Relaxed point defects in Sc2AlSi2 (P4/mbm)

Each is one defect in a periodic cell, named by the atoms that it adds and removes. Nearby atoms may have rearranged, and its site needn't be the most stable one. Unless it was free, the lattice is the bulk crystal's, which may come from another functional.

One Sc vacancy (Al12Sc23Si24), relaxed in PBEsol:
59
Lattice="6.5537 6.5537 0 -6.5537 6.5537 0 0 0 11.8626" pbc="T T T"
Si 0.83 2.466 0.031
Si -0.81 4.107 0.031
Al 3.273 3.277 0.063
Si 2.402 5.679 0.093
Al 0 6.55 0.063
Sc -1.125 2.152 1.977
Sc -2.134 5.416 1.977
Sc 4.417 5.399 1.977
Sc -4.415 7.697 1.977
Sc 2.123 7.694 1.977
Sc -1.142 8.689 1.977
Sc 1.153 10.983 1.977
Si 0.83 2.466 3.924
Al 3.273 3.277 3.891
Si -0.81 4.107 3.924
Si 2.402 5.679 3.861
Al 0 6.55 3.891
Al -0.006 0.018 3.965
Al -3.258 3.271 3.965
Si -4.096 5.735 3.957
Si -2.439 7.392 3.959
Si 4.081 7.358 3.957
Si 0.834 9.011 3.961
Si -0.819 10.664 3.961
Sc -1.149 2.128 5.931
Sc -2.113 5.406 5.923
Sc 4.403 5.394 5.927
Sc -4.425 7.717 5.923
Sc 2.117 7.68 5.927
Sc -1.145 8.686 5.933
Sc 1.155 10.985 5.939
Sc 1.145 4.422 5.952
Al 0 0.001 7.908
Si 0.825 2.445 7.908
Al -3.276 3.277 7.908
Al 3.275 3.275 7.908
Si -0.832 4.102 7.908
Si -4.098 5.733 7.908
Si 2.44 5.717 7.908
Al -0.002 6.552 7.908
Si -2.446 7.385 7.908
Si 4.099 7.376 7.908
Si 0.833 9.004 7.908
Si -0.826 10.664 7.908
Sc -1.149 2.128 9.885
Sc 1.145 4.422 9.865
Sc -2.113 5.406 9.894
Sc 4.403 5.394 9.89
Sc -4.425 7.717 9.894
Sc 2.117 7.68 9.89
Sc -1.145 8.686 9.883
Sc 1.155 10.985 9.878
Al -0.006 0.018 11.852
Al -3.258 3.271 11.852
Si -4.096 5.735 11.86
Si -2.439 7.392 11.858
Si 4.081 7.358 11.86
Si 0.834 9.011 11.856
Si -0.819 10.664 11.856

One Al vacancy (Al11Sc24Si24), relaxed in PBEsol:
59
Lattice="6.5537 6.5537 0 -6.5537 6.5537 0 0 0 11.8626" pbc="T T T"
Si 0.796 2.362 0
Al -3.277 3.277 0
Al 3.277 3.277 0
Si -0.796 4.088 0
Si -4.191 5.757 0
Si 2.465 5.758 0
Al 0 6.554 0
Si -2.465 7.349 0
Si 4.191 7.35 0
Si 0.796 9.019 0
Si -0.796 10.745 0
Sc -1.149 2.134 1.987
Sc 1.168 4.413 1.966
Sc -2.14 5.386 1.966
Sc 4.419 5.404 1.987
Sc -4.419 7.703 1.987
Sc 2.14 7.722 1.966
Sc -1.168 8.694 1.966
Sc 1.149 10.973 1.987
Al 0 0 3.891
Al 0 6.554 3.939
Si 0.836 2.455 3.96
Al -3.277 3.277 3.96
Al 3.277 3.277 3.96
Si -0.824 4.107 3.952
Si -4.099 5.718 3.96
Si 2.446 5.73 3.952
Si -2.446 7.378 3.952
Si 4.099 7.389 3.96
Si 0.824 9 3.952
Si -0.836 10.652 3.96
Sc -1.14 2.124 5.931
Sc 1.147 4.433 5.931
Sc -2.121 5.407 5.931
Sc 4.429 5.414 5.931
Sc -4.429 7.694 5.931
Sc 2.121 7.7 5.931
Sc -1.147 8.675 5.931
Sc 1.14 10.983 5.931
Si 0.836 2.455 7.903
Al -3.277 3.277 7.903
Al 3.277 3.277 7.903
Si -0.824 4.107 7.911
Si -4.099 5.718 7.903
Si 2.446 5.73 7.911
Al 0 6.554 7.923
Si -2.446 7.378 7.911
Si 4.099 7.389 7.903
Si 0.824 9 7.911
Si -0.836 10.652 7.903
Al 0 0 7.972
Sc -1.149 2.134 9.875
Sc 1.168 4.413 9.896
Sc -2.14 5.386 9.896
Sc 4.419 5.404 9.875
Sc -4.419 7.703 9.875
Sc 2.14 7.722 9.896
Sc -1.168 8.694 9.896
Sc 1.149 10.973 9.875

One Si vacancy (Al12Sc24Si23), relaxed in PBEsol:
59
Lattice="6.5537 6.5537 0 -6.5537 6.5537 0 0 0 11.8626" pbc="T T T"
Si 0.83 2.451 0
Al 3.267 3.324 0
Si -0.826 4.107 0
Si -4.099 5.732 0
Al 0.048 6.543 0
Al 6.512 6.575 0
Si 3.995 7.272 0
Si -2.433 7.398 0
Si 0.845 9.017 0
Al 3.299 9.789 0
Si -0.813 10.676 0
Sc -1.157 2.119 1.942
Sc 1.162 4.439 1.935
Sc -2.129 5.413 1.977
Sc 4.418 5.395 1.965
Sc -4.418 7.701 1.977
Sc 2.118 7.695 1.965
Sc -1.144 8.687 1.983
Sc 1.149 10.98 1.973
Al -0.002 0.008 3.944
Si 0.831 2.456 3.939
Al -3.269 3.275 3.944
Si -0.821 4.108 3.939
Si 2.448 5.725 3.921
Si 4.11 7.387 3.947
Si -4.104 5.727 3.955
Al -0.002 6.555 3.957
Si -2.446 7.384 3.958
Si 0.837 9.005 3.952
Al -3.275 9.828 3.957
Si -0.825 10.667 3.952
Sc -1.145 2.132 5.931
Sc 1.153 4.43 5.931
Sc -2.127 5.398 5.931
Sc 4.423 5.412 5.931
Sc -4.432 7.703 5.931
Sc 2.135 7.7 5.931
Sc -1.143 8.688 5.931
Sc 1.149 10.98 5.931
Al -0.002 0.008 7.918
Si 0.831 2.456 7.923
Al -3.269 3.275 7.918
Si -0.821 4.108 7.923
Si -4.104 5.727 7.908
Si 2.448 5.725 7.942
Al -0.002 6.555 7.905
Si -2.446 7.384 7.905
Si 4.11 7.387 7.916
Si 0.837 9.005 7.911
Al -3.275 9.828 7.905
Si -0.825 10.667 7.911
Sc -1.157 2.119 9.921
Sc 1.162 4.439 9.928
Sc -2.129 5.413 9.885
Sc 4.418 5.395 9.898
Sc -4.418 7.701 9.885
Sc 2.118 7.695 9.898
Sc -1.144 8.687 9.879
Sc 1.149 10.98 9.889
